Relaxed structures from a DFT study of a Si dangling bond (backed by three O) near the interface of SiO2 on Si(001) (model 3)

They can include metastable forms and reference structures, such as a clean host or a free molecule. Learned potentials proposed many of the starting structures, and made any amorphous part.

A periodic cell (H5O69Si133, charge -1), relaxed in r2SCAN:
207
Lattice="10.8886 0 0 0 10.8886 0 0.5359 0.1607 30.0152" pbc="T T T"
O 8.321 2.709 0.248
O 2.822 8.189 0.162
Si 4.399 4.118 0.625
Si 1.657 7.107 0.6
Si 3.936 9.317 0.621
Si 1.274 1.275 0.701
Si 9.136 9.113 0.741
Si 7.251 1.562 0.763
Si 9.441 3.777 0.823
Si 7.455 7.385 0.773
Si 2.819 5.418 1.847
Si 5.578 8.215 1.946
Si 2.828 0.037 1.961
Si 5.677 2.777 2.046
Si 8.33 5.522 1.964
Si 0.091 8.217 1.962
Si 8.298 10.849 2.101
Si 0.051 2.62 2.169
Si 4.226 1.391 3.321
Si 1.491 4.091 3.32
Si 4.221 6.768 3.263
Si 1.457 9.572 3.343
Si 6.986 4.168 3.394
Si 9.719 6.797 3.373
Si 6.84 9.572 3.413
Si 9.632 1.275 3.516
Si 2.852 8.159 4.634
Si 2.858 2.743 4.689
Si 0.165 5.438 4.734
Si 5.561 5.473 4.719
Si 8.282 8.172 4.687
Si 5.528 0.048 4.763
Si 8.293 2.744 4.757
Si 0.146 10.852 4.813
Si 1.506 1.38 6.091
Si 6.916 1.397 6.109
Si 4.212 4.098 6.075
Si 9.683 4.08 6.099
Si 1.522 6.819 6.066
Si 6.933 6.827 6.081
Si 4.174 9.522 6.063
Si 9.632 9.499 6.11
Si 8.3 5.446 7.428
Si 2.865 5.46 7.446
Si 0.132 8.148 7.435
Si 5.56 8.19 7.435
Si 2.839 10.888 7.441
Si 8.287 10.902 7.449
Si 0.141 2.72 7.464
Si 5.564 2.752 7.454
Si 4.201 1.376 8.785
Si 9.652 1.363 8.829
Si 1.508 4.084 8.807
Si 6.945 4.098 8.812
Si 4.221 6.824 8.822
Si 9.668 6.788 8.795
Si 1.472 9.527 8.801
Si 6.911 9.553 8.808
Si 8.287 8.155 10.117
Si 2.872 2.73 10.168
Si 8.289 2.734 10.19
Si 11.026 5.426 10.156
Si 5.596 5.458 10.173
Si 2.84 8.187 10.173
Si 5.545 10.934 10.154
Si 11.015 10.878 10.177
Si 1.516 1.356 11.517
Si 6.877 1.4 11.546
Si 4.245 4.09 11.537
Si 9.676 4.089 11.547
Si 1.501 6.774 11.517
Si 6.962 6.817 11.533
Si 9.622 9.495 11.493
Si 4.189 9.59 11.523
Si 10.958 8.087 12.83
Si 5.579 8.224 12.815
Si 8.213 10.844 12.808
Si 11.058 2.71 12.863
Si 2.907 5.452 12.892
Si 8.322 5.455 12.921
Si 2.849 10.926 12.948
Si 5.563 2.776 12.986
Si 9.597 1.312 14.07
Si 1.428 9.435 14.128
Si 1.563 4.056 14.231
Si 4.281 6.893 14.206
Si 6.97 4.161 14.347
Si 9.663 6.792 14.335
Si 6.888 9.525 14.258
Si 4.202 1.413 14.382
Si 10.882 10.75 15.388
Si 8.38 2.676 15.535
Si 2.813 8.176 15.521
Si 11.101 5.389 15.598
Si 8.262 8.195 15.648
Si 5.766 5.762 15.655
Si 5.582 10.905 15.677
Si 3.047 2.975 15.762
O 1.066 0.886 16.094
Si 10.113 3.64 16.794
Si 7.265 1.153 16.93
Si 4.217 4.633 16.87
Si 1.787 6.567 16.897
Si 4.003 9.632 16.889
Si 9.405 9.758 16.915
Si 0.825 1.997 17.25
O 2.339 2.601 17.254
Si 6.914 7.13 17.262
O 3.012 5.612 17.43
O 8.347 10.911 17.44
H 3.093 10.564 17.612
O 5.012 4.011 18.148
O 6.748 2 18.227
H 9.707 4.022 18.158
O 1.071 7.216 18.206
O 9.99 8.998 18.246
Si 5.376 8.534 18.384
O 11.207 1.186 18.555
Si 6.306 3.407 18.894
O 7.552 4.457 18.911
O 9.559 6.439 18.953
Si 10.617 7.68 18.97
Si 7.984 6.022 19.146
O 5.995 9.811 19.236
O 4.758 7.51 19.517
Si 10.93 1.205 20.149
O 5.839 3.12 20.395
O 9.337 1.142 20.5
O 11.044 8.114 20.463
O 0.673 2.581 20.677
O 7.724 6.313 20.735
Si 5.664 10.382 20.727
O 4.685 0.775 20.754
O 0.713 10.747 20.763
O 3.256 2.927 21.026
Si 4.552 7.648 21.129
Si 4.723 2.321 21.245
O 1.598 4.944 21.395
Si 10.957 9.411 21.436
O 7.054 10.855 21.371
O 3.03 7.241 21.47
O 4.923 9.18 21.53
Si 8.609 0.228 21.641
Si 1.784 3.328 21.578
O 9.374 9.692 21.679
O 5.508 6.652 21.954
Si 7.003 6.094 22.184
Si 2.33 6.053 22.326
O 6.982 4.531 22.633
O 5.229 2.488 22.773
O 0.82 9.136 22.82
O 8.751 0.97 23.057
O 1.507 2.814 23.078
O 3.485 5.221 23.102
O 1.353 6.667 23.435
O 7.674 6.949 23.379
Si 6.209 3.479 23.61
H 1.97 3.199 23.83
Si 0.682 8.034 24.01
O 10.01 7.688 24.18
Si 8.102 1.196 24.515
O 7.22 2.554 24.46
Si 3.922 5.113 24.649
O 5.336 4.336 24.664
Si 8.588 7.204 24.699
O 7.199 10.787 24.913
O 2.747 4.199 25.306
O 4.064 6.563 25.311
O 1.307 8.526 25.375
O 9.326 1.423 25.54
O 8.714 5.8 25.519
O 7.996 8.368 25.668
O 5.472 8.789 25.696
Si 6.892 9.535 25.913
O 0.748 2.71 26.159
Si 2.211 9.601 26.337
Si 4.514 7.674 26.418
Si 2.035 3.567 26.612
Si 10.162 2.225 26.661
O 9.343 3.596 26.997
Si 8.962 5.177 26.995
O 3.243 8.408 27.048
O 3.116 2.623 27.347
O 5.293 4.147 27.424
O 6.929 10.174 27.414
O 5.396 6.831 27.52
O 1.639 4.788 27.588
O 1.086 9.902 27.587
O 5.385 1.45 27.747
O 10.175 6.019 27.695
O 7.6 5.358 27.841
O 10.367 1.196 27.897
Si 4.568 2.815 28.014
Si 6.012 5.452 28.091
Si 6.156 0.222 28.481
Si 0.579 5.529 28.547
Si 11.036 10.74 28.56
O 9.88 9.761 29.191
O 1.365 6.719 29.306
O 5.114 10.188 29.311
H 7.696 7.302 29.358
O 7.221 0.916 29.481
O 4.411 3.109 29.606
O 10.915 4.442 29.607
H 2.335 2.369 29.718
O 5.753 5.363 29.703
O 0.919 0.325 29.917

A periodic cell (H5O69Si133, charge +1), relaxed in HSE06:
207
Lattice="10.8886 0 0 0 10.8886 0 0.5359 0.1607 30.0152" pbc="T T T"
O 2.811 8.2 0.147
O 8.332 2.705 0.26
Si 4.414 4.108 0.647
Si 1.67 7.097 0.613
Si 3.94 9.311 0.65
Si 1.318 1.303 0.753
Si 7.257 1.568 0.793
Si 7.458 7.373 0.805
Si 9.149 9.09 0.792
Si 9.429 3.781 0.867
Si 2.829 5.408 1.857
Si 2.837 0.023 1.997
Si 8.321 5.515 2.007
Si 0.102 8.19 1.99
Si 5.579 8.206 1.966
Si 5.68 2.768 2.072
Si 8.302 10.847 2.117
Si 0.044 2.616 2.194
Si 4.234 1.383 3.347
Si 1.496 4.085 3.333
Si 4.223 6.76 3.279
Si 6.98 4.159 3.424
Si 9.72 6.784 3.401
Si 1.461 9.557 3.367
Si 6.844 9.564 3.426
Si 9.634 1.264 3.539
Si 2.861 2.737 4.704
Si 5.556 5.466 4.739
Si 2.857 8.147 4.653
Si 8.283 8.166 4.703
Si 5.537 0.04 4.781
Si 8.294 2.735 4.775
Si 0.172 5.428 4.752
Si 0.148 10.842 4.829
Si 1.507 1.374 6.099
Si 6.918 1.391 6.124
Si 4.209 4.092 6.089
Si 9.685 4.072 6.108
Si 1.525 6.811 6.08
Si 6.931 6.822 6.091
Si 4.178 9.515 6.073
Si 9.632 9.493 6.122
Si 8.3 5.44 7.431
Si 0.132 8.142 7.442
Si 5.562 8.184 7.443
Si 2.841 10.882 7.446
Si 0.142 2.712 7.471
Si 5.564 2.747 7.463
Si 2.864 5.455 7.458
Si 8.288 10.896 7.46
Si 4.2 1.371 8.786
Si 9.653 1.359 8.833
Si 1.506 4.079 8.81
Si 6.946 4.094 8.813
Si 4.221 6.819 8.826
Si 9.667 6.782 8.795
Si 1.472 9.523 8.801
Si 6.911 9.548 8.811
Si 8.287 8.15 10.115
Si 2.871 2.725 10.167
Si 8.288 2.73 10.19
Si 11.024 5.423 10.154
Si 5.596 5.454 10.172
Si 2.839 8.184 10.172
Si 5.545 10.93 10.154
Si 11.016 10.874 10.175
Si 1.515 1.352 11.511
Si 6.875 1.397 11.541
Si 4.244 4.086 11.529
Si 9.673 4.088 11.539
Si 1.498 6.771 11.512
Si 6.96 6.814 11.526
Si 9.622 9.493 11.485
Si 4.186 9.588 11.517
Si 11.056 2.708 12.848
Si 10.956 8.088 12.821
Si 5.575 8.221 12.803
Si 8.212 10.839 12.798
Si 2.907 5.449 12.879
Si 8.318 5.453 12.909
Si 2.848 10.924 12.94
Si 5.559 2.773 12.976
Si 9.596 1.312 14.052
Si 1.427 9.436 14.117
Si 1.559 4.054 14.21
Si 4.276 6.891 14.191
Si 6.88 9.524 14.242
Si 6.963 4.161 14.328
Si 9.656 6.792 14.316
Si 4.197 1.409 14.37
Si 10.875 10.75 15.37
Si 8.373 2.675 15.507
Si 2.812 8.174 15.506
Si 11.1 5.393 15.565
Si 5.757 5.758 15.636
Si 8.249 8.189 15.627
Si 3.037 2.973 15.742
Si 5.579 10.902 15.661
O 1.05 0.869 16.103
Si 10.103 3.651 16.749
Si 4.208 4.629 16.848
Si 7.263 1.154 16.904
Si 1.786 6.56 16.87
Si 4.002 9.629 16.875
Si 9.389 9.756 16.882
Si 0.811 2.014 17.218
O 2.325 2.605 17.229
Si 6.901 7.13 17.24
O 3.007 5.609 17.408
O 8.341 10.909 17.415
H 3.096 10.558 17.603
O 5.009 4.011 18.125
H 9.697 4.038 18.112
O 6.746 2.002 18.201
O 1.062 7.203 18.182
O 9.984 8.994 18.212
Si 5.371 8.536 18.374
O 11.183 1.247 18.549
Si 6.302 3.406 18.862
O 7.546 4.455 18.901
O 9.549 6.443 18.948
Si 10.608 7.677 18.924
Si 7.975 6.02 19.105
O 5.974 9.815 19.238
O 4.773 7.52 19.535
Si 10.903 1.246 20.126
O 5.83 3.122 20.369
O 11.041 8.129 20.425
O 9.318 1.175 20.504
O 0.646 2.6 20.702
O 7.704 6.319 20.7
Si 5.642 10.4 20.712
O 0.689 10.782 20.736
O 4.659 0.787 20.763
O 3.245 2.948 21.027
Si 4.572 7.675 21.133
Si 4.714 2.338 21.219
Si 10.918 9.442 21.349
O 1.593 4.953 21.41
O 7.028 10.882 21.365
O 3.048 7.261 21.494
O 4.91 9.209 21.544
Si 8.583 0.241 21.611
Si 1.775 3.331 21.574
O 9.345 9.702 21.627
O 5.531 6.709 22.001
Si 7.021 6.114 22.149
Si 2.34 6.064 22.301
O 6.979 4.565 22.636
O 5.211 2.526 22.756
O 0.758 9.167 22.775
O 8.74 0.929 23.058
O 1.518 2.826 23.086
O 3.47 5.258 23.128
O 7.773 6.95 23.33
O 1.336 6.686 23.416
Si 6.204 3.498 23.581
H 1.975 3.246 23.817
Si 0.635 8.038 23.89
O 7.212 2.564 24.43
O 10.039 7.756 24.356
Si 8.089 1.211 24.493
O 5.338 4.351 24.662
Si 3.924 5.104 24.651
Si 8.572 7.207 24.701
O 7.181 10.816 24.948
O 1.403 8.617 25.245
O 2.744 4.226 25.335
O 4.042 6.569 25.341
O 9.325 1.445 25.512
O 8.719 5.816 25.526
O 7.912 8.353 25.646
O 5.414 8.853 25.768
Si 6.884 9.571 25.938
O 0.786 2.666 26.175
Si 4.614 7.612 26.418
Si 10.169 2.235 26.623
Si 2.056 3.554 26.632
Si 1.9 8.965 26.67
O 9.39 3.613 26.979
Si 8.998 5.188 26.992
O 3.273 8.357 27.097
O 3.158 2.608 27.327
O 5.349 4.124 27.426
O 6.941 10.165 27.444
O 5.438 6.799 27.531
O 1.644 4.75 27.625
O 1.097 9.952 27.553
O 10.233 6.029 27.661
O 10.354 1.162 27.841
O 5.386 1.419 27.755
O 7.647 5.359 27.851
Si 4.603 2.804 28.024
Si 6.066 5.409 28.123
Si 6.168 0.215 28.522
Si 0.592 5.519 28.578
Si 10.996 10.803 28.627
O 1.405 6.756 29.245
O 9.953 9.729 29.21
O 5.11 10.172 29.317
H 7.727 7.299 29.382
O 7.228 0.919 29.501
O 4.433 3.117 29.598
O 10.895 4.491 29.652
O 5.785 5.344 29.714
O 1.018 0.375 29.843
H 2.401 2.413 29.798

A periodic cell (H5O69Si133, net moment 1 μB), relaxed in HSE06:
207
Lattice="10.8886 0 0 0 10.8886 0 0.5359 0.1607 30.0152" pbc="T T T"
O 2.822 8.173 0.192
O 8.325 2.7 0.275
Si 4.412 4.114 0.641
Si 1.302 1.274 0.732
Si 1.676 7.079 0.658
Si 3.942 9.299 0.653
Si 7.253 1.557 0.787
Si 7.474 7.373 0.796
Si 9.166 9.097 0.759
Si 9.445 3.762 0.856
Si 2.844 5.402 1.885
Si 2.835 0.017 1.991
Si 8.339 5.511 1.991
Si 0.102 8.199 1.996
Si 5.593 8.199 1.964
Si 5.681 2.768 2.065
Si 8.31 10.838 2.106
Si 0.056 2.602 2.193
Si 4.233 1.381 3.338
Si 1.499 4.075 3.339
Si 4.239 6.758 3.288
Si 6.99 4.158 3.411
Si 9.723 6.784 3.398
Si 1.465 9.559 3.371
Si 6.853 9.561 3.421
Si 9.637 1.257 3.533
Si 2.865 2.73 4.706
Si 0.175 5.426 4.749
Si 5.571 5.462 4.739
Si 2.864 8.147 4.652
Si 8.287 8.162 4.702
Si 5.541 0.039 4.771
Si 8.299 2.732 4.767
Si 0.151 10.841 4.831
Si 1.51 1.371 6.101
Si 6.922 1.389 6.116
Si 4.217 4.089 6.085
Si 9.688 4.071 6.104
Si 1.53 6.809 6.076
Si 6.939 6.82 6.093
Si 4.184 9.516 6.069
Si 9.636 9.49 6.12
Si 8.306 5.438 7.432
Si 0.137 8.139 7.439
Si 5.566 8.183 7.441
Si 2.846 10.88 7.444
Si 0.145 2.713 7.469
Si 5.569 2.744 7.459
Si 2.87 5.453 7.453
Si 8.291 10.895 7.454
Si 4.204 1.371 8.784
Si 9.655 1.358 8.829
Si 1.51 4.079 8.807
Si 6.949 4.092 8.81
Si 4.224 6.818 8.823
Si 9.673 6.781 8.794
Si 1.476 9.521 8.798
Si 6.915 9.548 8.808
Si 8.291 8.15 10.112
Si 2.875 2.725 10.163
Si 8.291 2.729 10.187
Si 11.03 5.423 10.153
Si 5.6 5.453 10.168
Si 2.842 8.183 10.169
Si 5.549 10.93 10.152
Si 11.019 10.874 10.171
Si 1.518 1.352 11.506
Si 6.878 1.397 11.54
Si 4.247 4.086 11.526
Si 9.676 4.088 11.535
Si 1.502 6.772 11.511
Si 6.963 6.815 11.522
Si 9.625 9.494 11.482
Si 4.189 9.588 11.513
Si 11.059 2.708 12.842
Si 10.96 8.09 12.819
Si 5.577 8.221 12.799
Si 8.214 10.839 12.796
Si 2.911 5.45 12.877
Si 8.321 5.454 12.905
Si 2.85 10.925 12.935
Si 5.561 2.774 12.976
Si 9.599 1.315 14.047
Si 1.431 9.439 14.115
Si 1.561 4.055 14.205
Si 4.281 6.892 14.189
Si 6.881 9.524 14.238
Si 6.965 4.165 14.326
Si 9.657 6.795 14.311
Si 4.199 1.409 14.368
Si 10.877 10.753 15.366
Si 8.375 2.677 15.501
Si 2.817 8.176 15.503
Si 11.102 5.395 15.556
Si 5.762 5.764 15.638
Si 8.246 8.188 15.623
Si 3.036 2.974 15.738
Si 5.579 10.901 15.659
O 1.048 0.873 16.103
Si 10.104 3.656 16.741
Si 4.211 4.629 16.843
Si 7.264 1.156 16.898
Si 1.787 6.561 16.864
Si 4.005 9.627 16.878
Si 9.389 9.756 16.871
Si 0.809 2.019 17.219
O 2.324 2.61 17.223
Si 6.905 7.134 17.248
O 3.008 5.609 17.398
O 8.341 10.91 17.402
H 3.092 10.563 17.59
O 5.013 4.01 18.116
H 9.695 4.047 18.102
O 6.75 2.009 18.191
O 1.059 7.204 18.168
O 9.984 8.989 18.191
Si 5.376 8.543 18.384
O 11.168 1.264 18.545
Si 6.305 3.41 18.861
O 7.548 4.459 18.889
O 9.551 6.443 18.935
Si 10.609 7.68 18.92
Si 7.979 6.021 19.119
O 5.976 9.832 19.229
O 4.795 7.522 19.54
Si 10.906 1.261 20.133
O 5.834 3.126 20.363
O 11.04 8.141 20.406
O 9.323 1.206 20.518
O 4.659 0.798 20.748
O 0.665 2.618 20.686
O 7.72 6.309 20.71
Si 5.647 10.414 20.71
O 0.685 10.787 20.713
O 3.253 2.965 21.016
Si 4.588 7.679 21.145
Si 4.716 2.346 21.22
Si 10.92 9.447 21.349
O 7.033 10.907 21.348
O 1.6 4.973 21.409
O 3.067 7.26 21.485
O 4.923 9.218 21.535
Si 8.589 0.255 21.617
Si 1.784 3.354 21.574
O 9.34 9.713 21.596
O 5.559 6.724 22.006
Si 7.043 6.118 22.175
Si 2.339 6.085 22.319
O 6.981 4.564 22.642
O 5.219 2.526 22.749
O 0.763 9.18 22.75
O 8.739 0.924 23.07
O 1.522 2.835 23.075
O 3.47 5.261 23.128
O 7.806 6.945 23.344
O 1.338 6.722 23.407
Si 6.203 3.498 23.591
H 1.974 3.236 23.82
Si 0.69 8.101 23.938
O 10.066 7.787 24.349
O 7.21 2.558 24.429
Si 8.083 1.2 24.51
O 5.329 4.343 24.661
Si 3.918 5.113 24.66
Si 8.616 7.228 24.716
O 7.167 10.81 24.947
O 1.48 8.721 25.198
O 2.743 4.21 25.325
O 4.046 6.564 25.34
O 9.311 1.439 25.531
O 8.756 5.834 25.544
O 7.929 8.366 25.649
O 5.415 8.834 25.761
Si 6.865 9.556 25.936
O 0.758 2.688 26.171
Si 4.531 7.651 26.438
Si 10.158 2.228 26.647
Si 2.034 3.563 26.624
Si 1.647 8.619 26.816
O 9.363 3.606 26.989
Si 8.977 5.184 27.011
O 3.237 8.359 27.101
O 3.121 2.621 27.35
O 5.305 4.132 27.433
O 6.924 10.173 27.44
O 5.403 6.814 27.532
O 1.124 10.004 27.515
O 1.625 4.777 27.6
O 10.176 6.009 27.75
O 5.364 1.43 27.775
O 7.604 5.353 27.833
O 10.35 1.178 27.874
Si 4.57 2.81 28.031
Si 6.023 5.432 28.105
Si 6.151 0.216 28.515
Si 0.584 5.507 28.589
Si 11.04 10.768 28.57
O 9.958 9.726 29.196
O 5.115 10.171 29.338
O 1.393 6.683 29.351
H 7.722 7.285 29.381
O 7.214 0.916 29.503
O 4.412 3.121 29.613
O 10.927 4.421 29.642
O 5.767 5.352 29.711
H 2.391 2.386 29.785
O 0.98 0.35 29.869

A periodic cell (H5O69Si133, charge -1), relaxed in HSE06:
207
Lattice="10.8886 0 0 0 10.8886 0 0.5359 0.1607 30.0152" pbc="T T T"
O 2.833 8.179 0.198
O 8.316 2.714 0.284
Si 4.406 4.124 0.632
Si 1.665 7.1 0.617
Si 3.942 9.311 0.643
Si 1.272 1.257 0.707
Si 7.25 1.56 0.777
Si 9.442 3.776 0.845
Si 7.466 7.384 0.803
Si 9.147 9.117 0.754
Si 2.832 5.421 1.866
Si 2.822 0.024 1.977
Si 8.332 5.519 1.989
Si 0.094 8.211 1.974
Si 5.585 8.211 1.965
Si 5.673 2.772 2.055
Si 8.302 10.849 2.113
Si 0.059 2.615 2.178
Si 4.224 1.385 3.327
Si 1.497 4.088 3.327
Si 4.228 6.766 3.279
Si 6.983 4.161 3.404
Si 9.724 6.795 3.386
Si 1.457 9.563 3.358
Si 6.845 9.57 3.423
Si 9.638 1.273 3.524
Si 2.855 8.154 4.646
Si 2.86 2.738 4.696
Si 0.17 5.434 4.741
Si 5.564 5.468 4.73
Si 8.284 8.169 4.695
Si 5.53 0.046 4.769
Si 8.296 2.74 4.762
Si 0.147 10.848 4.821
Si 1.506 1.377 6.094
Si 6.917 1.395 6.111
Si 4.212 4.094 6.079
Si 9.685 4.079 6.1
Si 1.524 6.814 6.072
Si 6.935 6.824 6.085
Si 4.176 9.521 6.067
Si 9.633 9.497 6.114
Si 8.302 5.443 7.428
Si 2.865 5.457 7.449
Si 0.133 8.145 7.436
Si 5.561 8.187 7.436
Si 2.84 10.886 7.442
Si 0.141 2.717 7.464
Si 5.566 2.749 7.455
Si 8.286 10.9 7.451
Si 4.202 1.374 8.781
Si 9.652 1.361 8.826
Si 1.507 4.082 8.805
Si 6.946 4.096 8.809
Si 4.221 6.822 8.82
Si 9.669 6.786 8.792
Si 1.472 9.525 8.797
Si 6.911 9.551 8.806
Si 8.287 8.153 10.112
Si 2.872 2.728 10.162
Si 8.288 2.731 10.186
Si 11.026 5.426 10.152
Si 5.596 5.456 10.168
Si 2.838 8.185 10.169
Si 5.546 10.932 10.151
Si 11.015 10.876 10.171
Si 1.516 1.353 11.507
Si 6.875 1.398 11.541
Si 4.244 4.089 11.527
Si 9.673 4.09 11.536
Si 1.499 6.774 11.513
Si 6.96 6.816 11.524
Si 9.622 9.494 11.484
Si 4.187 9.588 11.514
Si 11.056 2.708 12.845
Si 10.956 8.089 12.824
Si 5.575 8.222 12.803
Si 8.212 10.839 12.799
Si 2.908 5.451 12.881
Si 8.318 5.455 12.908
Si 2.847 10.925 12.937
Si 5.559 2.775 12.977
Si 9.599 1.312 14.051
Si 1.429 9.438 14.12
Si 1.558 4.054 14.21
Si 4.279 6.891 14.194
Si 6.882 9.521 14.243
Si 6.964 4.163 14.331
Si 9.654 6.793 14.319
Si 4.197 1.41 14.369
Si 10.874 10.75 15.374
Si 8.378 2.676 15.506
Si 2.815 8.175 15.508
Si 11.099 5.389 15.567
Si 5.762 5.762 15.643
Si 8.243 8.183 15.635
Si 3.033 2.971 15.744
Si 5.579 10.901 15.658
O 1.044 0.873 16.107
Si 10.106 3.646 16.758
Si 4.208 4.628 16.848
Si 7.263 1.156 16.901
Si 1.781 6.562 16.873
Si 4.008 9.628 16.876
Si 9.389 9.751 16.884
Si 0.811 2.004 17.243
O 2.325 2.603 17.228
Si 6.905 7.124 17.262
O 3.003 5.607 17.397
O 8.34 10.91 17.401
H 3.094 10.564 17.585
O 5.013 4.01 18.115
H 9.684 4.047 18.11
O 6.748 2.011 18.187
O 1.052 7.205 18.172
O 9.982 8.986 18.201
Si 5.371 8.535 18.385
O 11.187 1.233 18.562
Si 6.3 3.406 18.872
O 7.544 4.456 18.897
O 9.548 6.445 18.945
Si 10.61 7.682 18.945
Si 7.981 6.015 19.148
O 5.987 9.812 19.227
O 4.759 7.516 19.518
Si 10.924 1.228 20.158
O 5.822 3.112 20.363
O 11.048 8.137 20.423
O 9.337 1.166 20.521
O 4.682 0.773 20.74
O 0.673 2.596 20.691
O 7.729 6.293 20.735
Si 5.664 10.384 20.719
O 0.708 10.762 20.743
O 3.253 2.925 21.028
Si 4.561 7.652 21.132
Si 4.718 2.316 21.232
O 7.057 10.859 21.349
O 1.609 4.949 21.414
Si 10.956 9.422 21.412
O 3.046 7.236 21.471
O 4.927 9.185 21.522
Si 8.608 0.228 21.64
Si 1.788 3.334 21.592
O 9.372 9.695 21.641
O 5.531 6.672 21.953
Si 7.014 6.093 22.191
Si 2.336 6.066 22.341
O 6.966 4.534 22.637
O 5.237 2.481 22.75
O 0.813 9.144 22.791
O 8.743 0.934 23.071
O 1.514 2.813 23.085
O 3.485 5.238 23.123
O 1.353 6.694 23.429
O 7.703 6.935 23.381
Si 6.2 3.469 23.604
H 1.965 3.195 23.843
Si 0.693 8.067 24.01
O 10.021 7.715 24.183
O 7.218 2.544 24.44
Si 8.096 1.188 24.523
O 5.316 4.299 24.665
Si 3.92 5.105 24.666
Si 8.608 7.218 24.703
O 7.19 10.793 24.941
O 2.735 4.2 25.317
O 4.09 6.54 25.338
O 1.327 8.576 25.352
O 9.318 1.438 25.541
O 8.744 5.821 25.534
O 7.998 8.378 25.661
O 5.479 8.772 25.718
Si 6.886 9.532 25.928
O 0.747 2.703 26.178
Si 2.252 9.676 26.315
Si 4.502 7.672 26.44
Si 2.031 3.563 26.623
Si 10.158 2.224 26.668
O 9.349 3.604 27.001
Si 8.971 5.184 27.003
O 3.232 8.402 27.045
O 3.121 2.637 27.361
O 5.311 4.14 27.444
O 6.918 10.172 27.43
O 5.386 6.826 27.549
O 1.627 4.775 27.605
O 1.077 9.906 27.583
O 10.176 6.015 27.727
O 5.381 1.452 27.785
O 7.603 5.37 27.838
O 10.348 1.19 27.9
Si 4.569 2.821 28.03
Si 6.018 5.454 28.101
Si 6.156 0.22 28.5
Si 0.58 5.522 28.567
Si 11.035 10.733 28.552
O 9.882 9.76 29.211
O 1.378 6.697 29.335
O 5.127 10.19 29.349
H 7.71 7.288 29.392
O 7.222 0.913 29.5
O 4.399 3.127 29.619
O 10.915 4.448 29.639
H 2.369 2.346 29.743
O 5.774 5.356 29.717
O 0.903 0.331 29.92
